Relaxed structures: F-43m BN(110) on Pnma BaCO3(101)

6 cells of BN(110) on 1 of BaCO3(101), with [1-10] along [010]; the film is strained by +4.2% and +0.7% in the plane and −0.1% along its normal. The learned potential PET-MAD placed the film on the substrate, for up to three pairs of terminations. DFT then relaxed up to 6 Å on each side of the interface, with the rest of the substrate held and the rest of the film rigid, and the same atoms of each slab alone.

The interface (66 B, 16 Ba, 16 C, 66 N and 48 O atoms), relaxed in r2SCAN+rVV10:
212
Lattice="5.3228 0 0 0 10.9029 0 0 0 48" pbc="T T F"
O 2.86 10.708 6.985
O 5.108 10.702 6.995
C 3.984 0.339 7.285
Ba 1.323 2.091 7.35
O 0.213 4.519 7.801
O 2.439 4.506 7.816
O 3.985 1.497 7.897
C 1.327 5.086 8.075
Ba 1.328 8.829 8.091
O 1.331 6.248 8.673
O 3.989 8.286 8.938
Ba 3.989 5.659 9.7
C 3.989 9.294 9.734
O 1.33 2.111 9.97
O 2.875 9.822 10.114
O 5.105 9.817 10.119
C 1.33 3.216 10.646
Ba 3.992 1.452 10.678
O 2.446 3.745 11.003
O 0.215 3.75 10.997
O 2.871 7.011 12.018
O 5.113 7.011 12.018
Ba 1.331 9.323 12.341
C 3.992 7.542 12.39
O 0.21 0.952 12.882
O 2.452 0.952 12.882
O 3.992 8.628 13.094
Ba 1.331 5.095 13.201
C 1.331 1.482 13.255
O 1.331 2.512 14.039
O 3.992 4.622 14.11
Ba 3.992 2.038 14.948
C 3.992 5.652 14.894
O 1.331 9.408 15.055
O 2.871 6.181 15.267
O 5.113 6.181 15.267
Ba 3.992 8.714 15.808
C 1.331 10.495 15.759
O 0.21 0.122 16.131
O 2.452 0.122 16.131
O 2.871 3.404 17.148
O 5.113 3.404 17.148
C 3.992 3.935 17.52
Ba 1.331 5.716 17.471
O 0.21 8.248 18.012
O 2.452 8.248 18.012
O 3.992 5.021 18.224
Ba 1.331 1.488 18.331
C 1.331 8.778 18.385
O 3.992 1.014 19.24
O 1.331 9.807 19.169
C 3.992 2.044 20.024
Ba 3.992 9.334 20.078
O 1.331 5.801 20.185
O 2.871 2.574 20.397
O 5.113 2.574 20.397
Ba 3.992 5.106 20.938
C 1.331 6.887 20.889
O 0.213 7.406 21.263
O 2.448 7.406 21.264
O 2.871 10.683 22.225
O 5.112 10.684 22.223
C 3.991 0.343 22.51
Ba 1.329 2.135 22.537
O 3.991 1.521 23.052
O 2.453 4.649 23.3
O 0.207 4.651 23.297
Ba 1.329 8.725 23.581
C 1.33 5.13 23.714
O 1.329 6.083 24.593
O 3.991 8.214 24.591
C 3.99 9.419 25.103
O 1.322 2.451 25.296
O 2.874 10.014 25.315
O 5.103 10.018 25.311
Ba 3.991 5.769 25.486
Ba 3.984 1.482 25.659
C 1.323 3.114 26.368
O 0.171 3.46 26.878
O 2.473 3.46 26.877
N 3.983 4.971 28.242
N 1.321 1.2 28.291
N 3.983 1.199 28.315
B 0.032 4.223 28.259
B 2.611 4.223 28.258
N 1.322 5.025 28.321
N 1.321 8.507 28.312
N 3.982 8.501 28.297
B 0.003 0.553 28.547
B 2.64 0.554 28.547
B 2.646 7.854 28.54
B 5.318 7.855 28.54
B 1.321 2.265 29.499
B 3.983 2.273 29.498
N 2.647 3.138 29.49
N 5.318 3.139 29.491
B 3.982 5.849 29.492
B 1.321 5.872 29.526
B 1.321 9.482 29.523
B 3.983 9.483 29.52
N 2.651 10.361 29.54
N 5.314 10.361 29.54
N 2.656 6.76 29.552
N 5.309 6.76 29.552
N 1.321 1.326 30.824
N 3.982 1.329 30.826
B 2.65 4.05 30.807
B 5.315 4.05 30.808
N 1.321 4.959 30.834
N 3.982 4.952 30.817
N 1.322 8.591 30.841
N 3.982 8.593 30.84
B 2.652 0.423 30.853
B 5.312 0.423 30.853
B 2.656 7.678 30.85
B 5.31 7.679 30.85
B 1.321 2.227 32.097
B 3.982 2.227 32.097
N 2.652 3.135 32.097
N 5.313 3.135 32.097
B 1.321 5.861 32.097
B 3.982 5.861 32.097
N 2.652 6.77 32.097
N 5.313 6.77 32.097
B 1.321 9.495 32.097
B 3.982 9.495 32.097
N 2.652 10.404 32.097
N 5.313 10.404 32.097
B 2.652 0.41 33.372
B 5.313 0.41 33.372
N 1.321 1.318 33.372
N 3.982 1.318 33.372
B 2.652 4.044 33.372
B 5.313 4.044 33.372
N 1.321 4.953 33.372
N 3.982 4.953 33.372
B 2.652 7.678 33.372
B 5.313 7.678 33.372
N 1.321 8.587 33.372
N 3.982 8.587 33.372
B 1.321 2.227 34.648
B 3.982 2.227 34.648
N 2.652 3.135 34.648
N 5.313 3.135 34.648
B 1.321 5.861 34.648
B 3.982 5.861 34.648
N 2.652 6.77 34.648
N 5.313 6.77 34.648
B 1.321 9.495 34.648
B 3.982 9.495 34.648
N 2.652 10.404 34.648
N 5.313 10.404 34.648
B 2.652 0.41 35.923
B 5.313 0.41 35.923
N 1.321 1.318 35.923
N 3.982 1.318 35.923
B 2.652 4.044 35.923
B 5.313 4.044 35.923
N 1.321 4.953 35.923
N 3.982 4.953 35.923
B 2.652 7.678 35.923
B 5.313 7.678 35.923
N 1.321 8.587 35.923
N 3.982 8.587 35.923
B 1.321 2.227 37.198
B 3.982 2.227 37.198
N 2.652 3.135 37.198
N 5.313 3.135 37.198
B 1.321 5.861 37.198
B 3.982 5.861 37.198
N 2.652 6.77 37.198
N 5.313 6.77 37.198
B 1.321 9.495 37.198
B 3.982 9.495 37.198
N 2.652 10.404 37.198
N 5.313 10.404 37.198
B 2.652 0.415 38.448
B 5.314 0.415 38.448
B 2.652 4.049 38.448
B 5.314 4.049 38.448
B 2.652 7.683 38.448
B 5.314 7.683 38.448
N 1.32 1.32 38.462
N 3.982 1.32 38.462
N 1.32 4.954 38.462
N 3.982 4.954 38.462
N 1.32 8.589 38.462
N 3.982 8.589 38.462
B 1.321 2.23 39.789
B 3.983 2.23 39.789
N 2.651 3.111 39.776
N 5.312 3.111 39.776
B 1.321 5.864 39.789
B 3.983 5.864 39.789
N 2.651 6.745 39.776
N 5.312 6.745 39.776
B 1.321 9.498 39.789
B 3.983 9.498 39.789
N 2.651 10.38 39.776
N 5.312 10.38 39.776
B 2.651 0.606 40.782
B 5.312 0.606 40.782
B 2.651 4.24 40.782
B 5.312 4.24 40.782
B 2.651 7.875 40.782
B 5.312 7.875 40.782
N 1.321 1.244 40.989
N 3.983 1.244 40.989
N 1.321 4.878 40.989
N 3.983 4.878 40.989
N 1.321 8.512 40.989
N 3.983 8.512 40.989

The strained slab of F-43m BN(110) alone (66 B and 66 N atoms), relaxed in r2SCAN+rVV10:
132
Lattice="5.3228 0 0 0 10.9029 0 0 0 25.92" pbc="T T F"
N 1.319 1.237 6.614
N 3.979 1.233 6.617
N 1.319 4.872 6.613
N 3.981 4.868 6.616
N 1.318 8.505 6.614
N 3.979 8.502 6.614
B 2.648 0.587 6.82
B 5.311 0.589 6.821
B 2.649 4.224 6.82
B 5.313 4.223 6.817
B 2.648 7.856 6.817
B 5.311 7.857 6.819
B 1.32 2.223 7.811
B 3.981 2.216 7.813
N 2.654 3.101 7.834
N 5.309 3.1 7.831
B 1.318 5.856 7.809
B 3.981 5.851 7.813
N 2.651 6.734 7.833
N 5.309 6.734 7.833
B 1.316 9.488 7.811
B 3.979 9.486 7.811
N 2.649 10.367 7.834
N 5.308 10.369 7.836
N 1.32 1.308 9.145
N 3.979 1.303 9.147
N 1.315 4.945 9.145
N 3.98 4.94 9.147
N 1.319 8.575 9.146
N 3.98 8.575 9.146
B 2.648 0.399 9.157
B 5.312 0.401 9.159
B 2.646 4.036 9.157
B 5.311 4.033 9.155
B 2.65 7.668 9.158
B 5.311 7.668 9.157
B 1.319 2.207 10.412
B 3.98 2.207 10.412
N 2.65 3.115 10.412
N 5.311 3.115 10.412
B 1.319 5.841 10.412
B 3.98 5.841 10.412
N 2.65 6.75 10.412
N 5.311 6.75 10.412
B 1.319 9.475 10.412
B 3.98 9.475 10.412
N 2.65 10.384 10.412
N 5.311 10.384 10.412
B 2.65 0.39 11.687
B 5.311 0.39 11.687
N 1.319 1.298 11.687
N 3.98 1.298 11.687
B 2.65 4.024 11.687
B 5.311 4.024 11.687
N 1.319 4.932 11.687
N 3.98 4.932 11.687
B 2.65 7.658 11.687
B 5.311 7.658 11.687
N 1.319 8.567 11.687
N 3.98 8.567 11.687
B 1.319 2.207 12.962
B 3.98 2.207 12.962
N 2.65 3.115 12.962
N 5.311 3.115 12.962
B 1.319 5.841 12.962
B 3.98 5.841 12.962
N 2.65 6.75 12.962
N 5.311 6.75 12.962
B 1.319 9.475 12.962
B 3.98 9.475 12.962
N 2.65 10.384 12.962
N 5.311 10.384 12.962
B 2.65 0.39 14.237
B 5.311 0.39 14.237
N 1.319 1.298 14.237
N 3.98 1.298 14.237
B 2.65 4.024 14.237
B 5.311 4.024 14.237
N 1.319 4.932 14.237
N 3.98 4.932 14.237
B 2.65 7.658 14.237
B 5.311 7.658 14.237
N 1.319 8.567 14.237
N 3.98 8.567 14.237
B 1.319 2.207 15.512
B 3.98 2.207 15.512
N 2.65 3.115 15.512
N 5.311 3.115 15.512
B 1.319 5.841 15.512
B 3.98 5.841 15.512
N 2.65 6.75 15.512
N 5.311 6.75 15.512
B 1.319 9.475 15.512
B 3.98 9.475 15.512
N 2.65 10.384 15.512
N 5.311 10.384 15.512
B 2.65 0.394 16.762
B 5.311 0.394 16.762
N 1.318 1.3 16.776
N 3.98 1.3 16.776
B 2.65 4.029 16.762
B 5.311 4.029 16.762
N 1.318 4.934 16.776
N 3.98 4.934 16.776
B 2.65 7.663 16.762
B 5.311 7.663 16.762
N 1.318 8.568 16.776
N 3.98 8.568 16.776
B 1.319 2.209 18.104
B 3.981 2.209 18.104
N 2.649 3.091 18.09
N 5.31 3.091 18.09
B 1.319 5.844 18.104
B 3.981 5.844 18.104
N 2.649 6.725 18.09
N 5.31 6.725 18.09
B 1.319 9.478 18.104
B 3.981 9.478 18.104
N 2.649 10.359 18.09
N 5.31 10.359 18.09
B 2.649 0.586 19.097
B 5.31 0.586 19.097
B 2.649 4.22 19.097
B 5.31 4.22 19.097
B 2.649 7.854 19.097
B 5.31 7.854 19.097
N 1.319 1.223 19.303
N 3.981 1.223 19.303
N 1.319 4.857 19.303
N 3.981 4.857 19.303
N 1.319 8.492 19.303
N 3.981 8.492 19.303
